Relaxed structures: P21/c Pd7Se2(10-1) on Fm-3m TiC(100)

2 cells of Pd7Se2(10-1) on 13 of TiC(100), with [010] along [015]; the film is strained by +3.4% and +2.8% in the plane and −4.1% along its normal. The learned potential PET-MAD placed the film on the substrate, for up to three pairs of terminations. DFT then relaxed up to 6 Å on each side of the interface, with the rest of the substrate held and the rest of the film rigid, and the same atoms of each slab alone.

The strained slab of P21/c Pd7Se2(10-1) alone (70 Pd and 20 Se atoms), relaxed in r2SCAN+rVV10:
90
Lattice="-9.1767 -6.1178 0 6.1178 -9.1767 0 0 0 24" pbc="T T F"
Se -3.707 -10.018 6.647
Se 0.891 -6.969 6.653
Pd -1.988 -14.196 6.902
Pd 2.582 -11.146 6.909
Pd -5.408 -4.952 7.108
Pd -0.833 -1.891 7.111
Pd -4.595 -12.364 7.295
Pd 0.001 -9.311 7.294
Pd -4.245 -7.494 7.307
Pd 0.344 -4.431 7.31
Pd -1.934 -11.576 7.408
Pd 2.667 -8.526 7.419
Pd -5.926 -9.847 7.534
Pd -1.328 -6.791 7.536
Se 0.436 -11.728 7.673
Se 5.042 -8.659 7.666
Pd -7.254 -7.436 7.799
Pd -2.658 -4.38 7.798
Pd -2.414 -9.097 8.614
Pd 2.172 -6.039 8.615
Se -5.513 -6.343 9.086
Se -0.925 -3.281 9.088
Pd -1.514 -13.786 9.519
Pd 3.076 -10.728 9.52
Pd -3.525 -11.548 9.615
Pd 1.061 -8.49 9.615
Pd -3.086 -6.386 9.642
Pd -4.83 -3.891 9.642
Pd 1.502 -3.326 9.644
Pd -0.243 -0.826 9.639
Pd -4.848 -8.787 9.87
Pd -0.261 -5.728 9.872
Pd -0.535 -10.868 9.996
Pd 4.054 -7.806 9.996
Se -5.83 -10.998 10.422
Se -1.243 -7.94 10.422
Pd -6.96 -7.11 10.962
Pd -2.371 -4.052 10.963
Se -1.99 -12.329 11.417
Se 2.599 -9.269 11.416
Pd -2.718 -9.473 11.716
Pd 1.871 -6.414 11.716
Pd -3.06 -14.537 11.92
Pd 1.529 -11.479 11.92
Pd -4.312 -6.945 11.94
Pd 0.277 -3.886 11.94
Pd -4.334 -11.872 12.206
Pd 0.254 -8.813 12.206
Pd -6.319 -4.728 12.207
Pd -1.731 -1.669 12.207
Pd -6.062 -9.433 12.436
Pd -1.473 -6.374 12.436
Se -3.878 -4.527 12.816
Se 0.71 -1.468 12.816
Pd -0.88 -11.284 13.276
Pd 3.709 -8.226 13.276
Se -4.063 -8.652 13.7
Se 0.526 -5.593 13.7
Pd -6.375 -6.909 13.968
Pd -1.787 -3.85 13.968
Pd -1.614 -8.573 14.249
Pd 2.974 -5.515 14.249
Pd -2.041 -13.856 14.398
Pd 2.548 -10.797 14.398
Pd -3.347 -10.881 14.542
Pd 1.241 -7.822 14.542
Pd -3.464 -6.354 14.492
Pd 1.125 -3.295 14.492
Pd -5.328 -4.161 14.845
Pd -0.74 -1.102 14.845
Se -4.347 -13.127 15.134
Se 0.241 -10.068 15.134
Pd -5.524 -9.131 15.576
Pd -0.936 -6.072 15.576
Pd -1.342 -11.67 16.205
Pd 3.246 -8.611 16.205
Pd -7.583 -7.408 16.499
Pd -2.995 -4.349 16.499
Pd -3.012 -8.955 16.579
Pd 1.577 -5.896 16.579
Se -6.852 -4.974 16.648
Se -2.264 -1.916 16.648
Pd -4.93 -6.538 16.726
Pd -0.341 -3.479 16.726
Pd -4.883 -11.489 16.819
Pd -0.295 -8.431 16.819
Pd -3.217 -14.443 16.852
Pd 1.371 -11.384 16.852
Se -2.521 -6.693 17.357
Se 2.067 -3.635 17.357

The interface (78 C, 70 Pd, 20 Se and 78 Ti atoms), relaxed in r2SCAN+rVV10:
246
Lattice="-9.1767 -6.1178 0 6.1178 -9.1767 0 0 0 38.4" pbc="T T F"
C -3.06 -12.236 7.579
C -0.001 -12.236 7.579
C -6.119 -9.177 7.579
C -3.06 -9.177 7.579
C -0.001 -9.177 7.579
C 3.058 -9.177 7.579
C -6.119 -6.118 7.579
C -3.06 -6.118 7.579
C -0.001 -6.118 7.579
C 3.058 -6.118 7.579
C -3.06 -3.059 7.579
C -0.001 -3.059 7.579
C -0.001 0 7.579
Ti -1.531 -13.764 7.679
Ti -4.59 -10.706 7.679
Ti -1.531 -10.706 7.679
Ti 1.528 -10.706 7.679
Ti -7.649 -7.647 7.679
Ti -4.59 -7.647 7.679
Ti -1.531 -7.647 7.679
Ti 1.528 -7.647 7.679
Ti 4.587 -7.647 7.679
Ti -4.59 -4.588 7.679
Ti -1.531 -4.588 7.679
Ti 1.528 -4.588 7.679
Ti -1.531 -1.529 7.679
C -1.531 -13.766 9.752
Ti -3.06 -12.234 9.768
Ti -0.001 -12.234 9.768
C -4.59 -10.707 9.752
C -1.531 -10.707 9.752
C 1.528 -10.707 9.752
Ti -6.119 -9.175 9.768
Ti -3.06 -9.175 9.768
Ti -0.001 -9.175 9.768
Ti 3.058 -9.175 9.768
Ti 6.117 -9.175 9.768
C -7.649 -7.648 9.752
C -4.59 -7.648 9.752
C -1.531 -7.648 9.752
C 1.528 -7.648 9.752
C 4.587 -7.648 9.752
Ti -6.119 -6.116 9.768
Ti -3.06 -6.116 9.768
Ti -0.001 -6.116 9.768
Ti 3.058 -6.116 9.768
C -4.59 -4.589 9.752
C -1.531 -4.589 9.752
C 1.528 -4.589 9.752
Ti -3.06 -3.057 9.768
Ti -0.001 -3.057 9.768
C -1.531 -1.53 9.752
Ti -1.53 -13.763 11.913
C -3.059 -12.236 11.905
C 0 -12.236 11.905
Ti -4.589 -10.704 11.913
Ti -1.531 -10.704 11.913
Ti 1.528 -10.704 11.913
C -6.118 -9.178 11.905
C -3.059 -9.178 11.905
C 0 -9.178 11.905
C 3.058 -9.178 11.905
Ti -7.648 -7.645 11.913
Ti -4.589 -7.645 11.913
Ti -1.531 -7.645 11.913
Ti 1.528 -7.645 11.913
Ti 4.587 -7.645 11.913
C -6.118 -6.119 11.905
C -3.059 -6.119 11.905
C 0 -6.119 11.905
C 3.059 -6.119 11.905
Ti -4.589 -4.586 11.913
Ti -1.53 -4.586 11.913
Ti 1.528 -4.586 11.913
C -3.059 -3.06 11.905
C 0 -3.06 11.905
Ti -1.531 -1.527 11.913
C 0 -0.001 11.905
C -1.527 -13.765 14.08
Ti -3.058 -12.236 14.072
Ti 0.003 -12.236 14.065
C -4.584 -10.707 14.084
C -1.527 -10.706 14.069
C 1.533 -10.704 14.078
Ti -6.114 -9.178 14.071
Ti -3.058 -9.18 14.065
Ti 0.008 -9.177 14.064
Ti 3.066 -9.173 14.074
C -7.643 -7.649 14.075
C -4.587 -7.648 14.08
C -1.524 -7.645 14.078
C 1.538 -7.645 14.079
C 4.591 -7.645 14.081
Ti -9.175 -6.118 14.069
Ti -6.114 -6.12 14.068
Ti -3.057 -6.117 14.067
Ti 0.006 -6.117 14.065
Ti 3.064 -6.117 14.071
C -4.585 -4.591 14.071
C -1.526 -4.587 14.072
C 1.535 -4.588 14.083
Ti -3.055 -3.059 14.067
Ti 0.004 -3.057 14.069
C -1.525 -1.527 14.074
Ti -1.522 -13.772 16.205
C -3.05 -12.237 16.246
C 0.011 -12.242 16.227
Ti -4.584 -10.706 16.222
Ti -1.518 -10.707 16.201
Ti 1.545 -10.709 16.204
C -3.048 -9.172 16.233
C 0.016 -9.172 16.225
Ti -7.639 -7.651 16.212
Ti -4.588 -7.65 16.213
Ti -1.519 -7.65 16.187
Ti 1.547 -7.643 16.219
Ti 4.599 -7.644 16.23
C -9.167 -6.114 16.238
C -6.113 -6.124 16.231
C -3.049 -6.125 16.239
C 0.011 -6.119 16.24
Ti -4.584 -4.592 16.203
Ti -1.527 -4.586 16.205
Ti 1.54 -4.588 16.214
C -3.056 -3.056 16.227
C 0.007 -3.059 16.223
Ti -1.529 -1.522 16.211
C -6.108 -9.184 16.252
C 3.07 -9.172 16.253
C 3.068 -6.114 16.263
Ti -3.025 -12.229 18.329
Ti 0.006 -12.248 18.299
C -1.498 -10.722 18.32
Ti -3.047 -9.169 18.296
Ti 0.049 -9.188 18.29
Ti -9.152 -6.118 18.32
Ti -6.105 -6.125 18.321
Ti -3.058 -6.104 18.318
Ti 0.007 -6.104 18.306
C -4.587 -4.603 18.345
C -1.525 -4.582 18.348
Ti -3.054 -3.054 18.31
Ti -0.002 -3.057 18.295
C -1.529 -1.547 18.346
C -1.5 -13.772 18.408
C -4.566 -10.691 18.402
C 1.537 -10.711 18.39
Ti -6.11 -9.188 18.353
Ti 3.071 -9.178 18.373
C -7.633 -7.658 18.361
C -4.574 -7.643 18.41
C -1.532 -7.614 18.387
C 1.55 -7.646 18.387
C 4.617 -7.648 18.383
Ti 3.071 -6.121 18.376
C 1.525 -4.575 18.406
Se -1.319 -7.957 20.329
Pd 1.398 -11.024 20.444
Pd -1.39 -10.456 20.357
Pd -4.144 -10.388 20.443
Pd -7.622 -7.732 20.387
Pd 4.943 -7.685 20.43
Pd -4.686 -7.569 20.448
Pd -4.549 -4.718 20.365
Pd -1.659 -4.384 20.363
Pd -1.34 -1.47 20.393
Pd -1.384 -13.991 20.483
Pd 1.156 -7.568 20.493
Pd 1.092 -4.492 20.459
Se 3.11 -5.756 21.191
Se 2.943 -9.237 21.35
Se -2.627 -12.056 21.726
Pd -6.075 -9.432 22.148
Pd -1.447 -6.408 22.146
Se 0.026 -0.921 22.396
Se -4.717 -3.555 22.475
Pd -2.821 -8.906 22.586
Pd -6.71 -6.681 22.812
Pd -0.668 -11.063 22.905
Pd -3.995 -5.92 22.933
Pd 1.473 -5.772 22.915
Pd -2.257 -3.521 22.87
Pd 3.738 -7.682 22.988
Pd 0.565 -3.126 23.065
Pd -2.606 -13.949 23.181
Pd 2.031 -10.457 23.231
Pd 0.348 -8.284 23.19
Pd -4.231 -11.173 23.448
Se -4.869 -8.048 23.705
Se -0.646 -5.078 23.952
Pd -6.15 -4.305 24.304
Pd -1.514 -1.213 24.308
Se -1.204 -9.411 24.721
Se 3.329 -6.358 24.918
Pd -2.09 -6.726 25.04
Pd -6.475 -9.615 25.065
Pd -2.242 -11.669 25.287
Pd 2.346 -8.61 25.287
Pd -8.083 -7.135 25.308
Pd -3.494 -4.076 25.308
Pd 0.616 -11.036 25.574
Pd -3.517 -9.003 25.573
Pd 5.205 -7.977 25.574
Pd 1.072 -5.944 25.573
Pd -5.244 -6.564 25.803
Pd -0.656 -3.505 25.803
Se -1.54 -13.966 26.114
Se 3.049 -10.907 26.114
Pd -4.662 -11.397 26.586
Pd -0.074 -8.338 26.586
Se -3.253 -5.781 27.1
Se 1.335 -2.722 27.1
Pd -5.627 -4.033 27.415
Pd -1.039 -0.974 27.415
Pd -1.083 -10.716 27.719
Pd -5.403 -8.792 27.661
Pd 3.505 -7.657 27.719
Pd -0.814 -5.733 27.661
Pd -2.549 -8.042 27.884
Pd -7.333 -6.502 27.881
Pd 2.04 -4.983 27.884
Pd -2.745 -3.443 27.881
Pd -2.734 -13.098 28.064
Pd 1.854 -10.039 28.064
Se -3.462 -10.32 28.474
Se 1.127 -7.261 28.474
Pd -4.733 -6.372 28.951
Pd -0.145 -3.313 28.951
Se 0.205 -11.843 29.597
Se 4.793 -8.784 29.597
Pd -5.152 -11.498 29.71
Pd -0.564 -8.44 29.71
Pd -6.784 -9.304 30.033
Pd -2.196 -6.245 30.033
Pd -6.843 -4.838 30.073
Pd -2.254 -1.779 30.073
Pd -8.543 -7.064 30.22
Pd -3.955 -4.006 30.22
Pd -3.954 -8.72 30.254
Pd 0.634 -5.662 30.254
Pd -1.93 -10.791 30.355
Pd 2.658 -7.733 30.355
Pd -3.256 -13.161 30.72
Pd 1.332 -10.102 30.72
Se -6.1 -7.139 30.869
Se -1.511 -4.08 30.869

The strained slab of P21/c Pd7Se2(10-1) alone (70 Pd and 20 Se atoms), relaxed in r2SCAN+rVV10:
90
Lattice="-9.1767 -6.1178 0 6.1178 -9.1767 0 0 0 24" pbc="T T F"
Se -2.514 -7.353 6.557
Se 2.05 -4.8 6.845
Se -2.416 -11.998 7.018
Pd -3.408 -14.287 7.106
Pd -3.096 -4.821 7.145
Pd 0.401 -11.207 7.206
Pd -3.384 -9.665 7.231
Pd -7.857 -7.499 7.216
Se 2.214 -9.496 7.272
Pd 1.479 -7.179 7.33
Pd -0.703 -8.791 7.443
Pd -4.758 -7.037 7.424
Pd -0.13 -3.819 7.389
Pd -4.976 -11.984 7.598
Pd -6.75 -4.632 7.691
Pd -1.677 -1.389 7.715
Pd -5.993 -9.282 8.301
Pd -1.133 -6.198 8.369
Se -4.646 -3.697 8.647
Pd -1.532 -10.948 9.091
Pd 3.476 -8.096 9.119
Se 0.151 -0.408 9.055
Pd 1.982 -5.465 9.38
Pd -2.153 -3.531 9.412
Pd 1.932 -10.518 9.537
Pd -2.571 -8.339 9.452
Pd -6.573 -6.622 9.531
Pd -2.842 -13.33 9.628
Pd -3.849 -5.866 9.716
Pd 0.748 -2.836 9.713
Pd 0.464 -8.007 9.895
Pd -4.24 -10.865 9.986
Se -4.886 -8.216 10.253
Se -0.321 -5.001 10.284
Pd -6.118 -4.143 10.629
Pd -1.524 -1.159 10.714
Se -1.021 -9.529 11.106
Se 3.552 -6.487 11.1
Pd -6.413 -9.687 11.584
Pd -1.759 -6.582 11.575
Pd -2.139 -11.687 11.737
Pd 2.449 -8.628 11.737
Pd -7.979 -7.153 11.757
Pd -3.391 -4.094 11.757
Pd 0.72 -11.053 12.024
Pd -3.413 -9.021 12.023
Pd 5.308 -7.995 12.024
Pd 1.175 -5.962 12.023
Pd -5.141 -6.582 12.253
Pd -0.553 -3.523 12.253
Se -1.437 -13.983 12.564
Se 3.152 -10.925 12.564
Pd -4.559 -11.415 13.036
Pd 0.03 -8.356 13.036
Se -3.15 -5.799 13.55
Se 1.439 -2.74 13.55
Pd -5.524 -4.051 13.864
Pd -0.936 -0.992 13.864
Pd -5.3 -8.81 14.111
Pd -0.711 -5.751 14.111
Pd -0.98 -10.733 14.169
Pd 3.609 -7.675 14.169
Pd -2.445 -8.059 14.334
Pd -7.23 -6.52 14.331
Pd 2.143 -5 14.334
Pd -2.642 -3.461 14.331
Pd -2.631 -13.115 14.514
Pd 1.957 -10.056 14.514
Se -3.359 -10.338 14.924
Se 1.23 -7.279 14.924
Pd -4.63 -6.39 15.401
Pd -0.042 -3.331 15.401
Se 0.308 -11.861 16.047
Se 4.897 -8.802 16.047
Pd -5.049 -11.516 16.16
Pd -0.461 -8.457 16.16
Pd -6.681 -9.322 16.483
Pd -2.093 -6.263 16.483
Pd -6.739 -4.856 16.523
Pd -2.151 -1.797 16.523
Pd -3.851 -8.738 16.704
Pd -8.44 -7.082 16.669
Pd 0.737 -5.679 16.704
Pd -3.852 -4.023 16.669
Pd -1.827 -10.809 16.805
Pd 2.762 -7.75 16.805
Pd -3.153 -13.179 17.169
Pd 1.435 -10.12 17.169
Se -5.997 -7.157 17.319
Se -1.408 -4.098 17.319

The interface (78 C, 70 Pd, 20 Se and 78 Ti atoms), relaxed in r2SCAN+rVV10:
246
Lattice="-9.1767 -6.1178 0 6.1178 -9.1767 0 0 0 38.4" pbc="T T F"
C -3.06 -12.236 7.637
C -0.001 -12.236 7.637
C -6.119 -9.177 7.637
C -3.06 -9.177 7.637
C -0.001 -9.177 7.637
C 3.058 -9.177 7.637
C -6.119 -6.118 7.637
C -3.06 -6.118 7.637
C -0.001 -6.118 7.637
C 3.058 -6.118 7.637
C -3.06 -3.059 7.637
C -0.001 -3.059 7.637
C -0.001 0 7.637
Ti -1.531 -13.764 7.738
Ti -4.59 -10.706 7.738
Ti -1.531 -10.706 7.738
Ti 1.528 -10.706 7.738
Ti -7.649 -7.647 7.738
Ti -4.59 -7.647 7.738
Ti -1.531 -7.647 7.738
Ti 1.528 -7.647 7.738
Ti 4.587 -7.647 7.738
Ti -4.59 -4.588 7.738
Ti -1.531 -4.588 7.738
Ti 1.528 -4.588 7.738
Ti -1.531 -1.529 7.738
C -1.531 -13.766 9.811
Ti -3.06 -12.234 9.827
Ti -0.001 -12.234 9.827
C -4.59 -10.707 9.811
C -1.531 -10.707 9.811
C 1.528 -10.707 9.811
Ti -6.119 -9.175 9.827
Ti -3.06 -9.175 9.827
Ti -0.001 -9.175 9.827
Ti 3.058 -9.175 9.827
Ti 6.117 -9.175 9.827
C -7.649 -7.648 9.811
C -4.59 -7.648 9.811
C -1.531 -7.648 9.811
C 1.528 -7.648 9.811
C 4.587 -7.648 9.811
Ti -6.119 -6.116 9.827
Ti -3.06 -6.116 9.827
Ti -0.001 -6.116 9.827
Ti 3.058 -6.116 9.827
C -4.59 -4.589 9.811
C -1.531 -4.589 9.811
C 1.528 -4.589 9.811
Ti -3.06 -3.057 9.827
Ti -0.001 -3.057 9.827
C -1.531 -1.53 9.811
Ti -1.53 -13.763 11.972
C -3.059 -12.236 11.964
C 0 -12.236 11.964
Ti -4.589 -10.704 11.972
Ti -1.531 -10.704 11.972
Ti 1.528 -10.704 11.972
C -6.118 -9.178 11.964
C -3.059 -9.178 11.964
C 0 -9.178 11.964
C 3.058 -9.178 11.964
Ti -7.648 -7.645 11.972
Ti -4.589 -7.645 11.972
Ti -1.531 -7.645 11.972
Ti 1.528 -7.645 11.972
Ti 4.587 -7.645 11.972
C -6.118 -6.119 11.964
C -3.059 -6.119 11.964
C 0 -6.119 11.964
C 3.059 -6.119 11.964
Ti -4.589 -4.586 11.972
Ti -1.53 -4.586 11.972
Ti 1.528 -4.586 11.972
C -3.059 -3.06 11.964
C 0 -3.06 11.964
Ti -1.531 -1.527 11.972
C 0 -0.001 11.964
C -1.526 -13.769 14.133
Ti -3.058 -12.237 14.127
Ti 0.004 -12.242 14.115
C -4.587 -10.704 14.139
C -1.526 -10.709 14.136
C 1.532 -10.708 14.13
Ti -6.113 -9.177 14.134
Ti -3.061 -9.177 14.131
Ti 0 -9.176 14.113
Ti 3.066 -9.173 14.123
C -4.586 -7.653 14.148
C -7.646 -7.645 14.148
C -1.53 -7.648 14.125
C 1.535 -7.644 14.124
C 4.592 -7.645 14.139
Ti -9.175 -6.117 14.125
Ti -6.117 -6.121 14.126
Ti -3.058 -6.122 14.127
Ti 0.002 -6.115 14.127
Ti 3.066 -6.112 14.126
C -4.587 -4.594 14.139
C -1.529 -4.587 14.135
C 1.534 -4.584 14.137
Ti -3.051 -3.06 14.121
Ti 0.002 -3.055 14.128
C -1.526 -1.53 14.135
Ti 1.535 -10.71 16.235
Ti 1.541 -7.644 16.249
Ti -1.528 -13.765 16.261
C -3.045 -12.236 16.304
C 0.013 -12.246 16.289
Ti -4.571 -10.708 16.286
Ti -1.523 -10.714 16.254
C -6.115 -9.17 16.327
C -3.049 -9.19 16.306
C 0.007 -9.179 16.258
C 3.066 -9.177 16.289
Ti -4.583 -7.657 16.294
Ti -1.527 -7.654 16.256
Ti -7.651 -7.645 16.27
Ti 4.596 -7.643 16.275
C -9.171 -6.116 16.312
C -6.108 -6.126 16.33
C -3.058 -6.121 16.292
C 0.004 -6.109 16.272
C 3.067 -6.112 16.293
Ti -4.57 -4.602 16.257
Ti -1.528 -4.587 16.267
Ti 1.534 -4.581 16.271
C -3.062 -3.06 16.303
C 0.006 -3.05 16.299
Ti -1.53 -1.52 16.276
Ti 0.005 -12.245 18.342
Ti 0.031 -9.167 18.303
Ti -3.063 -15.245 18.396
C -1.509 -13.772 18.435
Ti -3.033 -12.254 18.421
C -4.567 -10.715 18.448
Ti -6.096 -9.187 18.417
Ti -3.019 -9.213 18.418
Ti 3.043 -9.179 18.39
C -1.516 -7.65 18.376
C 1.528 -7.64 18.375
C 4.59 -7.641 18.448
Ti -3.013 -6.155 18.375
Ti -6.126 -6.098 18.409
Ti -0.002 -6.108 18.352
Ti 3.059 -6.115 18.358
C -1.518 -4.588 18.431
C 1.514 -4.583 18.449
Ti -0.021 -3.07 18.372
Ti -3.064 -3.022 18.388
C -1.542 -1.537 18.42
C -1.486 -10.71 18.484
C 1.515 -10.701 18.451
C -4.569 -7.675 18.498
C -7.641 -7.636 18.502
C -4.58 -4.587 18.476
Pd -0.429 -10.64 20.409
Se -8.047 -7.73 20.429
Pd -1.401 -7.643 20.389
Pd 1.412 -7.455 20.423
Se -4.135 -4.926 20.376
Pd -4.91 -10.67 20.474
Pd -4.207 -7.869 20.538
Pd 4.302 -7.551 20.518
Pd 1.387 -4.692 20.52
Pd -1.434 -4.572 20.506
Pd -1.458 -1.606 20.498
Se -2.35 -12.446 21.138
Se 2.559 -9.576 21.186
Pd -6.072 -5.897 21.373
Pd -4.093 -2.739 21.372
Pd -2.638 -14.859 21.589
Pd -2.667 -10.065 21.782
Pd -6.474 -8.792 21.933
Se 2.952 -5.922 22.113
Se -0.564 -8.831 22.426
Pd -0.389 -12.591 22.599
Pd -0.144 -6.443 22.552
Pd 4.188 -9.318 22.869
Se -0.841 -4.136 22.92
Pd -2.626 -7.703 23.277
Se -5.005 -7.368 23.317
Pd -4.755 -10.385 23.39
Pd -3.149 -12.764 23.461
Pd 1.483 -9.939 23.482
Pd -4.165 -5.062 23.487
Pd 0.312 -2.004 23.47
Pd 1.55 -4.607 23.667
Pd -2.577 -2.686 23.808
Pd -7.122 -5.865 23.904
Pd -1.236 -10.357 24.244
Pd 3.342 -7.123 24.213
Se 1.13 -12.174 24.479
Se 5.828 -8.958 24.515
Pd -1.8 -5.435 24.837
Pd -6.449 -8.481 24.945
Se -3.232 -11.031 25.375
Se 1.356 -7.973 25.375
Pd -0.859 -12.779 25.715
Pd 3.729 -9.72 25.715
Pd -5.666 -11.146 25.919
Pd -1.078 -8.088 25.919
Pd -5.257 -6.046 25.939
Pd -0.668 -2.987 25.939
Pd -3.696 -13.348 26.204
Pd 0.893 -10.289 26.204
Pd -3.982 -8.751 26.206
Pd 0.606 -5.692 26.206
Pd -8.202 -6.669 26.365
Pd -3.613 -3.61 26.365
Se -2.863 -6.574 26.798
Se 1.725 -3.516 26.798
Pd -1.839 -10.445 27.247
Pd 2.749 -7.386 27.247
Se -6.678 -5.317 27.854
Se -2.09 -2.258 27.854
Pd -6.026 -7.904 27.957
Pd -1.438 -4.845 27.957
Pd 0.429 -12.151 28.194
Pd 5.017 -9.092 28.194
Pd -4.673 -10.401 28.376
Pd -0.085 -7.342 28.376
Pd -4.255 -5.408 28.478
Pd 0.333 -2.349 28.478
Pd -2.29 -12.938 28.585
Pd 2.299 -9.879 28.585
Pd -2.965 -8.103 28.771
Pd 1.623 -5.044 28.771
Se -0.18 -9.819 28.949
Se 4.408 -6.76 28.949
Pd -7.758 -6.349 29.8
Pd -3.169 -3.29 29.8
Pd -2.305 -10.649 30.09
Pd 2.283 -7.59 30.09
Pd -6.89 -8.992 30.355
Pd -2.302 -5.934 30.355
Pd -5.009 -6.957 30.496
Pd -5.827 -4.438 30.46
Pd -0.421 -3.898 30.496
Pd -1.239 -1.379 30.46
Se -4.344 -9.255 30.627
Se 0.244 -6.196 30.627
Pd -3.798 -13.998 30.793
Pd -5.522 -11.442 30.818
Pd 0.79 -10.939 30.793
Pd -0.934 -8.383 30.818

The strained slab of P21/c Pd7Se2(10-1) alone (70 Pd and 20 Se atoms), relaxed in r2SCAN+rVV10:
90
Lattice="-9.1767 -6.1178 0 6.1178 -9.1767 0 0 0 24" pbc="T T F"
Se -3.861 -4.645 6.711
Se 0.809 -1.693 6.717
Se -2.08 -8.414 7.226
Se -2.031 -12.792 7.274
Se 2.487 -9.593 7.276
Se 2.728 -5.163 7.319
Pd -4.787 -9.555 7.479
Pd -0.49 -6.62 7.553
Pd -6.06 -5.232 7.579
Pd -1.416 -2.107 7.602
Pd 0.651 -3.943 7.734
Pd -3.888 -6.874 7.762
Pd -4.456 -12.54 7.995
Pd 0.083 -9.368 8.038
Pd -2.606 -14.988 8.081
Pd 2.003 -11.808 8.091
Pd 2.103 -7.361 8.202
Pd -2.371 -10.601 8.286
Pd -6.606 -7.831 8.446
Pd -2.077 -4.67 8.411
Pd 4.094 -9.184 9.131
Pd -0.435 -12.34 9.185
Pd -2.278 -8.047 9.743
Pd 2.291 -4.895 9.791
Pd -4.367 -5.013 9.957
Pd 0.223 -1.974 9.959
Pd -2.967 -12.832 10.149
Pd -4.375 -10.034 10.06
Pd 1.616 -9.749 10.139
Se -4.774 -7.487 10.112
Pd 0.196 -6.956 10.083
Se -0.227 -4.431 10.075
Pd -7.092 -5.755 10.371
Pd -2.493 -2.652 10.37
Pd -1.152 -10.283 10.808
Pd 3.401 -7.184 10.782
Se 1.186 -12.061 10.991
Se 5.746 -9.021 10.971
Pd -6.551 -8.516 11.407
Pd -1.966 -5.457 11.405
Se -3.213 -11.05 11.917
Se 1.376 -7.991 11.917
Pd -0.84 -12.797 12.257
Pd 3.749 -9.739 12.257
Pd -5.646 -11.165 12.46
Pd -1.058 -8.106 12.46
Pd -5.237 -6.064 12.481
Pd -0.648 -3.005 12.481
Pd -3.676 -13.367 12.746
Pd 0.913 -10.308 12.746
Pd -3.962 -8.77 12.747
Pd 0.626 -5.711 12.747
Pd -8.182 -6.687 12.907
Pd -3.593 -3.628 12.907
Se -2.843 -6.593 13.339
Se 1.745 -3.534 13.339
Pd -1.819 -10.464 13.789
Pd 2.769 -7.405 13.789
Se -6.658 -5.336 14.396
Se -2.07 -2.277 14.396
Pd -6.006 -7.922 14.499
Pd -1.418 -4.863 14.499
Pd 0.449 -12.169 14.736
Pd 5.037 -9.11 14.736
Pd -4.653 -10.42 14.918
Pd -0.065 -7.361 14.918
Pd -4.235 -5.426 15.019
Pd 0.353 -2.368 15.019
Pd -2.27 -12.956 15.127
Pd 2.318 -9.898 15.127
Pd -2.946 -8.122 15.313
Pd 1.643 -5.063 15.313
Se -0.161 -9.838 15.491
Se 4.428 -6.779 15.491
Pd -7.738 -6.368 16.342
Pd -3.149 -3.309 16.342
Pd -2.285 -10.668 16.631
Pd 2.303 -7.609 16.631
Pd -6.87 -9.011 16.896
Pd -2.282 -5.952 16.896
Pd -4.989 -6.976 17.038
Pd -5.807 -4.456 17.002
Pd -0.401 -3.917 17.038
Pd -1.219 -1.397 17.002
Se -4.324 -9.273 17.169
Se 0.264 -6.214 17.169
Pd -3.778 -14.017 17.335
Pd 0.81 -10.958 17.335
Pd -5.502 -11.46 17.359
Pd -0.914 -8.402 17.359
